Relaxed structures from a DFT study of these cases:
- GeH4 adsorbed on bare Ge(100), with buckled dimers (p(2×2))
- the reaction GeH4 → GeH3* + H* on bare Ge(100), with buckled dimers (p(2×2))

They can include metastable forms and reference structures, such as a clean host or a free molecule. Learned potentials proposed many of the starting structures, and made any amorphous part.

A slab (Ge57H20), relaxed in r2SCAN+rVV10 with the first 32 atoms held:
77
Lattice="11.3135 0 0 0 11.3135 0 0 0 27.5" pbc="T T F"
H 3.683 0.842 6.007
H 9.322 0.855 6
H 4.815 1.974 6.007
H 10.459 1.992 6
H 0.855 3.665 6
H 6.498 3.683 6.007
H 1.992 4.802 6
H 7.63 4.815 6.007
H 3.665 6.511 6
H 9.34 6.498 6.007
H 4.802 7.648 6
H 10.472 7.63 6.007
H 0.842 9.34 6.007
H 6.511 9.322 6
H 1.974 10.472 6.007
H 7.648 10.459 6
Ge 2.828 0 6.938
Ge 8.485 0 6.938
Ge 0 2.828 6.938
Ge 5.657 2.828 6.938
Ge 2.828 5.657 6.938
Ge 8.485 5.657 6.938
Ge 0 8.485 6.938
Ge 5.657 8.485 6.938
Ge 1.414 1.414 8.352
Ge 7.071 1.414 8.352
Ge 4.243 4.243 8.352
Ge 9.899 4.243 8.352
Ge 1.414 7.071 8.352
Ge 7.071 7.071 8.352
Ge 4.243 9.899 8.352
Ge 9.899 9.899 8.352
Ge 11.301 0.007 9.756
Ge 8.529 2.783 9.76
Ge 2.783 2.874 9.756
Ge 0.009 5.648 9.761
Ge 5.649 5.669 9.756
Ge 2.873 8.441 9.761
Ge 8.441 8.529 9.759
Ge 5.666 11.304 9.759
Ge 4.218 1.437 11.073
Ge 7.091 4.226 11.075
Ge 9.878 7.094 11.081
Ge 1.431 9.879 11.075
Ge 9.92 1.387 11.262
Ge 1.394 4.263 11.261
Ge 4.269 7.05 11.262
Ge 7.051 9.919 11.262
Ge 5.663 2.827 12.449
Ge 8.489 5.653 12.468
Ge 0.004 8.482 12.469
Ge 2.828 11.306 12.451
Ge 0.009 2.814 12.714
Ge 2.842 5.648 12.714
Ge 5.663 8.484 12.724
Ge 8.486 11.307 12.724
Ge 7.085 1.576 14.022
Ge 4.081 9.884 14.024
Ge 1.581 1.441 14.053
Ge 4.215 4.075 14.052
Ge 9.753 4.192 14.051
Ge 7.227 7.093 14.065
Ge 1.466 7.219 14.052
Ge 9.875 9.742 14.066
Ge 6.355 4.948 14.83
Ge 10.649 6.322 14.825
Ge 0.708 10.615 14.833
Ge 4.985 0.672 14.931
Ge 3.251 2.406 15.696
Ge 8.037 3.251 15.65
Ge 8.968 8.001 15.656
Ge 2.407 8.932 15.653
H 6.068 9.112 16.688
H 7.86 10.904 16.687
H 5.457 0.202 16.766
Ge 6.53 10.443 17.246
H 6.473 10.499 18.764

A slab (Ge57H20), relaxed in r2SCAN+rVV10 with the first 32 atoms held:
77
Lattice="11.3135 0 0 0 11.3135 0 0 0 27.5" pbc="T T F"
H 3.683 0.842 6.007
H 9.322 0.855 6
H 4.815 1.974 6.007
H 10.459 1.992 6
H 0.855 3.665 6
H 6.498 3.683 6.007
H 1.992 4.802 6
H 7.63 4.815 6.007
H 3.665 6.511 6
H 9.34 6.498 6.007
H 4.802 7.648 6
H 10.472 7.63 6.007
H 0.842 9.34 6.007
H 6.511 9.322 6
H 1.974 10.472 6.007
H 7.648 10.459 6
Ge 2.828 0 6.938
Ge 8.485 0 6.938
Ge 0 2.828 6.938
Ge 5.657 2.828 6.938
Ge 2.828 5.657 6.938
Ge 8.485 5.657 6.938
Ge 0 8.485 6.938
Ge 5.657 8.485 6.938
Ge 1.414 1.414 8.352
Ge 7.071 1.414 8.352
Ge 4.243 4.243 8.352
Ge 9.899 4.243 8.352
Ge 1.414 7.071 8.352
Ge 7.071 7.071 8.352
Ge 4.243 9.899 8.352
Ge 9.899 9.899 8.352
Ge 11.306 0.012 9.757
Ge 8.53 2.785 9.761
Ge 2.785 2.872 9.759
Ge 0.009 5.648 9.76
Ge 5.645 5.664 9.757
Ge 2.872 8.44 9.761
Ge 8.44 8.53 9.757
Ge 5.665 11.305 9.761
Ge 4.22 1.436 11.082
Ge 7.087 4.221 11.077
Ge 9.876 7.095 11.075
Ge 1.436 9.883 11.077
Ge 9.926 1.394 11.262
Ge 1.395 4.261 11.263
Ge 4.263 7.044 11.263
Ge 7.051 9.92 11.262
Ge 5.661 2.823 12.471
Ge 8.485 5.649 12.452
Ge 0.009 8.485 12.453
Ge 2.834 11.309 12.471
Ge 0.007 2.827 12.726
Ge 2.83 5.649 12.725
Ge 5.665 8.471 12.715
Ge 8.499 11.306 12.715
Ge 9.736 4.227 14.027
Ge 1.43 7.231 14.027
Ge 1.572 1.437 14.067
Ge 7.122 1.561 14.054
Ge 4.22 4.085 14.068
Ge 7.237 7.098 14.054
Ge 9.873 9.733 14.053
Ge 4.096 9.848 14.054
Ge 4.993 0.664 14.828
Ge 6.365 4.959 14.835
Ge 0.699 10.605 14.834
Ge 10.64 6.33 14.93
Ge 3.312 2.344 15.658
Ge 8.062 3.276 15.655
Ge 8.907 8.065 15.695
Ge 2.382 8.907 15.655
H 0.435 3.483 16.671
H 2.206 5.294 16.772
H 11.109 5.875 16.781
Ge 0.862 4.805 17.273
H 0.755 4.818 18.79

A slab (Ge57H20), relaxed in r2SCAN+rVV10 with the first 32 atoms held:
77
Lattice="11.3135 0 0 0 11.3135 0 0 0 27.5" pbc="T T F"
H 3.683 0.842 6.007
H 9.322 0.855 6
H 4.815 1.974 6.007
H 10.459 1.992 6
H 0.855 3.665 6
H 6.498 3.683 6.007
H 1.992 4.802 6
H 7.63 4.815 6.007
H 3.665 6.511 6
H 9.34 6.498 6.007
H 4.802 7.648 6
H 10.472 7.63 6.007
H 0.842 9.34 6.007
H 6.511 9.322 6
H 1.974 10.472 6.007
H 7.648 10.459 6
Ge 2.828 0 6.938
Ge 8.485 0 6.938
Ge 0 2.828 6.938
Ge 5.657 2.828 6.938
Ge 2.828 5.657 6.938
Ge 8.485 5.657 6.938
Ge 0 8.485 6.938
Ge 5.657 8.485 6.938
Ge 1.414 1.414 8.352
Ge 7.071 1.414 8.352
Ge 4.243 4.243 8.352
Ge 9.899 4.243 8.352
Ge 1.414 7.071 8.352
Ge 7.071 7.071 8.352
Ge 4.243 9.899 8.352
Ge 9.899 9.899 8.352
Ge 11.304 0.009 9.76
Ge 8.53 2.783 9.757
Ge 2.785 2.873 9.761
Ge 0.012 5.649 9.757
Ge 5.648 5.666 9.76
Ge 2.872 8.441 9.759
Ge 8.44 8.529 9.761
Ge 5.664 11.302 9.757
Ge 4.22 1.43 11.078
Ge 7.094 4.217 11.076
Ge 9.884 7.093 11.076
Ge 1.436 9.877 11.082
Ge 9.92 1.394 11.262
Ge 1.394 4.269 11.263
Ge 4.262 7.051 11.263
Ge 7.044 9.92 11.263
Ge 8.486 5.664 12.45
Ge 2.822 0.003 12.471
Ge 5.647 2.828 12.455
Ge 11.31 8.491 12.472
Ge 8.471 0.009 12.716
Ge 11.306 2.842 12.716
Ge 2.828 5.664 12.727
Ge 5.65 8.486 12.725
Ge 4.226 4.081 14.029
Ge 7.235 7.085 14.023
Ge 1.562 1.465 14.056
Ge 7.099 1.582 14.055
Ge 9.732 4.217 14.053
Ge 1.439 7.23 14.069
Ge 9.848 9.753 14.055
Ge 4.085 9.877 14.068
Ge 4.96 0.709 14.835
Ge 10.606 6.355 14.833
Ge 0.665 10.648 14.83
Ge 6.33 4.985 14.932
Ge 3.276 2.404 15.657
Ge 8.064 3.252 15.696
Ge 8.907 8.036 15.653
Ge 2.348 8.967 15.66
H 5.233 7.844 16.661
H 5.868 5.449 16.761
H 3.458 6.038 16.786
Ge 4.811 6.521 17.268
H 4.944 6.497 18.781

A slab (Ge57H20), relaxed in r2SCAN+rVV10 with the first 32 atoms held:
77
Lattice="11.3135 0 0 0 11.3135 0 0 0 27.5" pbc="T T F"
H 3.683 0.842 6.007
H 9.322 0.855 6
H 4.815 1.974 6.007
H 10.459 1.992 6
H 0.855 3.665 6
H 6.498 3.683 6.007
H 1.992 4.802 6
H 7.63 4.815 6.007
H 3.665 6.511 6
H 9.34 6.498 6.007
H 4.802 7.648 6
H 10.472 7.63 6.007
H 0.842 9.34 6.007
H 6.511 9.322 6
H 1.974 10.472 6.007
H 7.648 10.459 6
Ge 2.828 0 6.938
Ge 8.485 0 6.938
Ge 0 2.828 6.938
Ge 5.657 2.828 6.938
Ge 2.828 5.657 6.938
Ge 8.485 5.657 6.938
Ge 0 8.485 6.938
Ge 5.657 8.485 6.938
Ge 1.414 1.414 8.352
Ge 7.071 1.414 8.352
Ge 4.243 4.243 8.352
Ge 9.899 4.243 8.352
Ge 1.414 7.071 8.352
Ge 7.071 7.071 8.352
Ge 4.243 9.899 8.352
Ge 9.899 9.899 8.352
Ge 11.306 0.012 9.757
Ge 8.53 2.785 9.761
Ge 2.785 2.872 9.759
Ge 0.009 5.648 9.76
Ge 5.645 5.664 9.757
Ge 2.873 8.44 9.761
Ge 8.44 8.53 9.757
Ge 5.666 11.305 9.761
Ge 4.222 1.438 11.082
Ge 7.088 4.222 11.077
Ge 9.876 7.095 11.076
Ge 1.437 9.885 11.077
Ge 9.926 1.394 11.263
Ge 1.395 4.261 11.263
Ge 4.263 7.043 11.263
Ge 7.051 9.919 11.262
Ge 5.662 2.824 12.471
Ge 8.488 5.648 12.454
Ge 0.01 8.485 12.452
Ge 2.836 11.311 12.471
Ge 0.007 2.826 12.727
Ge 2.829 5.649 12.726
Ge 5.666 8.47 12.716
Ge 8.499 11.304 12.715
Ge 9.738 4.225 14.029
Ge 1.428 7.231 14.026
Ge 1.572 1.435 14.068
Ge 7.121 1.559 14.053
Ge 4.219 4.083 14.069
Ge 7.239 7.096 14.056
Ge 9.872 9.73 14.056
Ge 4.095 9.845 14.055
Ge 4.991 0.662 14.829
Ge 6.365 4.956 14.834
Ge 0.698 10.603 14.834
Ge 10.641 6.327 14.936
Ge 3.311 2.343 15.66
Ge 8.061 3.273 15.655
Ge 8.906 8.062 15.7
Ge 2.38 8.906 15.654
H 0.4 3.457 16.738
H 2.204 5.236 16.669
H 11.12 5.863 16.774
Ge 0.88 4.796 17.26
H 0.853 4.885 18.778

A slab (Ge57H20), relaxed in r2SCAN+rVV10 with the first 32 atoms held:
77
Lattice="11.3135 0 0 0 11.3135 0 0 0 27.5" pbc="T T F"
H 3.683 0.842 6.007
H 9.322 0.855 6
H 4.815 1.974 6.007
H 10.459 1.992 6
H 0.855 3.665 6
H 6.498 3.683 6.007
H 1.992 4.802 6
H 7.63 4.815 6.007
H 3.665 6.511 6
H 9.34 6.498 6.007
H 4.802 7.648 6
H 10.472 7.63 6.007
H 0.842 9.34 6.007
H 6.511 9.322 6
H 1.974 10.472 6.007
H 7.648 10.459 6
Ge 2.828 0 6.938
Ge 8.485 0 6.938
Ge 0 2.828 6.938
Ge 5.657 2.828 6.938
Ge 2.828 5.657 6.938
Ge 8.485 5.657 6.938
Ge 0 8.485 6.938
Ge 5.657 8.485 6.938
Ge 1.414 1.414 8.352
Ge 7.071 1.414 8.352
Ge 4.243 4.243 8.352
Ge 9.899 4.243 8.352
Ge 1.414 7.071 8.352
Ge 7.071 7.071 8.352
Ge 4.243 9.899 8.352
Ge 9.899 9.899 8.352
Ge 11.296 0.018 9.764
Ge 8.515 2.797 9.766
Ge 2.804 2.853 9.755
Ge 0.009 5.648 9.756
Ge 5.639 5.674 9.765
Ge 2.86 8.455 9.766
Ge 8.448 8.522 9.756
Ge 5.672 11.298 9.76
Ge 4.236 1.421 11.087
Ge 7.075 4.232 11.093
Ge 9.883 7.087 11.079
Ge 1.425 9.895 11.092
Ge 1.407 4.25 11.228
Ge 7.06 9.911 11.249
Ge 9.903 1.399 11.266
Ge 4.258 7.067 11.267
Ge 5.669 2.827 12.478
Ge 8.478 5.648 12.464
Ge 0.01 8.492 12.464
Ge 2.83 11.302 12.478
Ge 0.01 2.841 12.694
Ge 2.816 5.647 12.694
Ge 5.666 8.491 12.723
Ge 8.479 11.304 12.724
Ge 1.534 1.432 14.037
Ge 6.916 1.38 14.041
Ge 4.226 4.123 14.037
Ge 9.877 4.344 14.01
Ge 1.312 7.093 14.011
Ge 7.278 7.157 14.049
Ge 9.814 9.693 14.049
Ge 4.277 10.054 14.041
Ge 6.334 5.048 14.765
Ge 0.61 10.637 14.766
Ge 7.982 3.297 15.143
Ge 2.361 8.988 15.143
Ge 3.488 2.17 15.339
Ge 10.728 6.241 15.305
Ge 5.283 0.373 15.634
Ge 8.927 8.043 15.727
H 2.97 2.686 16.695
H 1.328 4.333 17.162
Ge 0.259 5.395 17.408
H 10.436 4.767 18.212
H 0.875 6.533 18.218

A slab (Ge57H20), relaxed in r2SCAN+rVV10 with the first 32 atoms held:
77
Lattice="11.3135 0 0 0 11.3135 0 0 0 27.5" pbc="T T F"
H 3.683 0.842 6.007
H 9.322 0.855 6
H 4.815 1.974 6.007
H 10.459 1.992 6
H 0.855 3.665 6
H 6.498 3.683 6.007
H 1.992 4.802 6
H 7.63 4.815 6.007
H 3.665 6.511 6
H 9.34 6.498 6.007
H 4.802 7.648 6
H 10.472 7.63 6.007
H 0.842 9.34 6.007
H 6.511 9.322 6
H 1.974 10.472 6.007
H 7.648 10.459 6
Ge 2.828 0 6.938
Ge 8.485 0 6.938
Ge 0 2.828 6.938
Ge 5.657 2.828 6.938
Ge 2.828 5.657 6.938
Ge 8.485 5.657 6.938
Ge 0 8.485 6.938
Ge 5.657 8.485 6.938
Ge 1.414 1.414 8.352
Ge 7.071 1.414 8.352
Ge 4.243 4.243 8.352
Ge 9.899 4.243 8.352
Ge 1.414 7.071 8.352
Ge 7.071 7.071 8.352
Ge 4.243 9.899 8.352
Ge 9.899 9.899 8.352
Ge 11.302 0.017 9.76
Ge 8.523 2.792 9.76
Ge 2.782 2.875 9.76
Ge 0.019 5.638 9.761
Ge 5.639 5.67 9.759
Ge 2.865 8.447 9.759
Ge 8.455 8.515 9.753
Ge 5.663 11.307 9.761
Ge 4.218 1.439 11.085
Ge 7.085 4.232 11.08
Ge 9.889 7.083 11.08
Ge 1.429 9.886 11.081
Ge 7.062 9.908 11.242
Ge 9.933 1.417 11.264
Ge 1.401 4.256 11.279
Ge 4.239 7.037 11.264
Ge 5.663 2.826 12.468
Ge 8.541 5.599 12.457
Ge 0.06 8.429 12.457
Ge 2.833 11.307 12.472
Ge 8.475 0.012 12.687
Ge 5.644 8.495 12.687
Ge 11.296 2.853 12.757
Ge 2.804 5.674 12.757
Ge 7.12 6.997 14.003
Ge 9.975 9.847 14.001
Ge 1.577 1.458 14.063
Ge 7.112 1.563 14.058
Ge 4.199 4.078 14.061
Ge 9.832 4.333 14.115
Ge 1.323 7.138 14.116
Ge 4.095 9.854 14.065
Ge 4.969 0.686 14.832
Ge 6.375 4.841 14.855
Ge 9.298 7.671 14.922
Ge 0.815 10.595 14.855
Ge 8.13 3.241 15.641
Ge 2.412 8.84 15.646
Ge 3.284 2.373 15.673
Ge 10.991 5.978 15.659
H 7.198 10.265 16.235
H 8.612 8.301 16.812
Ge 7.734 9.447 17.402
H 6.608 8.784 18.178
H 8.643 10.273 18.295

A slab (Ge57H20), relaxed in r2SCAN+rVV10 with the first 32 atoms held:
77
Lattice="11.3135 0 0 0 11.3135 0 0 0 27.5" pbc="T T F"
H 3.683 0.842 6.007
H 9.322 0.855 6
H 4.815 1.974 6.007
H 10.459 1.992 6
H 0.855 3.665 6
H 6.498 3.683 6.007
H 1.992 4.802 6
H 7.63 4.815 6.007
H 3.665 6.511 6
H 9.34 6.498 6.007
H 4.802 7.648 6
H 10.472 7.63 6.007
H 0.842 9.34 6.007
H 6.511 9.322 6
H 1.974 10.472 6.007
H 7.648 10.459 6
Ge 2.828 0 6.938
Ge 8.485 0 6.938
Ge 0 2.828 6.938
Ge 5.657 2.828 6.938
Ge 2.828 5.657 6.938
Ge 8.485 5.657 6.938
Ge 0 8.485 6.938
Ge 5.657 8.485 6.938
Ge 1.414 1.414 8.352
Ge 7.071 1.414 8.352
Ge 4.243 4.243 8.352
Ge 9.899 4.243 8.352
Ge 1.414 7.071 8.352
Ge 7.071 7.071 8.352
Ge 4.243 9.899 8.352
Ge 9.899 9.899 8.352
Ge 11.298 0.018 9.758
Ge 8.525 2.786 9.764
Ge 2.781 2.874 9.753
Ge 0.008 5.655 9.764
Ge 5.649 5.657 9.763
Ge 2.872 8.441 9.758
Ge 8.451 8.524 9.754
Ge 5.666 11.3 9.756
Ge 4.223 1.44 11.069
Ge 7.096 4.223 11.096
Ge 9.865 7.088 11.096
Ge 1.416 9.871 11.067
Ge 7.061 9.916 11.244
Ge 9.924 1.404 11.269
Ge 1.393 4.26 11.257
Ge 4.261 7.045 11.258
Ge 2.822 11.305 12.429
Ge 5.65 2.816 12.475
Ge 8.504 5.625 12.485
Ge 0.027 8.468 12.465
Ge 11.296 2.862 12.732
Ge 2.839 5.64 12.717
Ge 5.71 8.442 12.694
Ge 8.493 11.3 12.711
Ge 1.588 1.476 14.018
Ge 1.315 7.086 14.014
Ge 9.83 9.691 14.049
Ge 4.213 9.936 13.967
Ge 7.147 1.575 14.061
Ge 4.227 4.091 14.071
Ge 9.786 4.296 14.077
Ge 7.266 7.09 14.078
Ge 6.384 4.951 14.828
Ge 0.57 10.73 14.793
Ge 5.005 0.751 14.861
Ge 2.318 8.988 15.202
Ge 10.735 6.209 15.302
Ge 8.089 3.286 15.642
Ge 3.261 2.394 15.677
Ge 8.945 8.022 15.726
H 11.271 5.725 16.669
Ge 2.784 8.665 17.553
H 3.84 7.573 17.703
H 3.32 9.964 18.147
H 1.517 8.25 18.292
